Relaxed structures from a DFT study of an adatom of Br on free-standing monolayer 2H-MoS2

They can include metastable forms and reference structures, such as a clean host or a free molecule. Learned potentials proposed many of the starting structures, and made any amorphous part.

A slab (BrMo36S72, charge -1), relaxed in rev-vdW-DF2:
109
Lattice="19.0201 0 0 -9.5101 16.4719 0 0 0 19" pbc="T T F"
S 0.009 1.825 6.646
S 3.163 1.825 6.647
S 6.338 1.825 6.647
S 9.509 1.826 6.65
S 12.68 1.827 6.648
S 15.852 1.826 6.644
S -1.58 4.576 6.643
S 4.751 4.575 6.645
S 7.923 4.573 6.647
S 11.095 4.573 6.647
S 14.267 4.574 6.645
S -3.167 7.323 6.647
S 6.337 7.321 6.647
S 9.508 7.321 6.646
S 12.681 7.322 6.646
S -4.752 10.069 6.648
S 7.923 10.068 6.647
S 11.095 10.069 6.646
S -6.337 12.815 6.647
S 9.508 12.816 6.645
S -7.924 15.566 6.647
S 1.585 4.568 6.653
S 0.002 7.32 6.65
S 3.168 7.319 6.651
S -1.584 10.068 6.652
S 1.584 10.067 6.652
S 4.753 10.067 6.65
S -3.17 12.815 6.654
S 0 12.812 6.654
S 3.169 12.812 6.653
S 6.34 12.815 6.651
S -4.761 15.56 6.656
S -1.588 15.555 6.655
S 1.584 15.555 6.653
S 4.758 15.556 6.652
S 7.931 15.56 6.653
Mo 0.009 0.005 8.225
Mo 3.161 0.005 8.228
Mo 6.337 0 8.221
Mo 9.509 -0.001 8.22
Mo 12.681 -0.001 8.218
Mo 15.853 0.001 8.218
Mo -1.578 2.742 8.203
Mo 1.585 2.735 8.226
Mo 4.749 2.742 8.205
Mo 7.923 2.743 8.215
Mo 11.095 2.743 8.216
Mo 14.267 2.744 8.212
Mo -3.168 5.49 8.211
Mo 0.001 5.488 8.216
Mo 3.169 5.488 8.217
Mo 6.338 5.49 8.213
Mo 9.509 5.49 8.213
Mo 12.681 5.49 8.212
Mo -4.753 8.237 8.214
Mo -1.583 8.236 8.217
Mo 1.585 8.236 8.219
Mo 4.753 8.236 8.216
Mo 7.923 8.237 8.214
Mo 11.095 8.237 8.212
Mo -6.34 10.983 8.213
Mo -3.17 10.983 8.219
Mo 0 10.982 8.221
Mo 3.169 10.982 8.219
Mo 6.339 10.983 8.216
Mo 9.509 10.984 8.212
Mo -7.925 13.734 8.205
Mo -4.757 13.728 8.221
Mo -1.585 13.726 8.223
Mo 1.585 13.726 8.221
Mo 4.755 13.727 8.219
Mo 7.927 13.729 8.218
S 0.006 1.827 9.803
S 3.163 1.827 9.805
S 6.332 1.832 9.784
S 9.508 1.831 9.785
S 12.683 1.831 9.783
S 15.858 1.833 9.781
S -1.583 4.569 9.78
S 1.585 4.57 9.79
S 4.753 4.569 9.782
S 7.922 4.575 9.78
S 11.095 4.576 9.781
S 14.268 4.574 9.778
S -3.169 7.318 9.782
S 0 7.317 9.785
S 3.17 7.318 9.785
S 6.339 7.319 9.782
S 9.51 7.321 9.78
S 12.68 7.321 9.78
S -4.757 10.067 9.783
S -1.586 10.065 9.786
S 1.585 10.065 9.788
S 4.756 10.066 9.785
S 7.926 10.068 9.782
S 11.094 10.069 9.779
S -6.346 12.816 9.784
S -3.173 12.813 9.789
S 0.001 12.811 9.79
S 3.171 12.811 9.788
S 6.342 12.813 9.785
S 9.515 12.817 9.782
S -7.926 15.564 9.804
S -4.761 15.559 9.793
S -1.588 15.558 9.789
S 1.586 15.558 9.787
S 4.759 15.558 9.786
S 7.93 15.56 9.791
Br 1.59 0.913 12.357
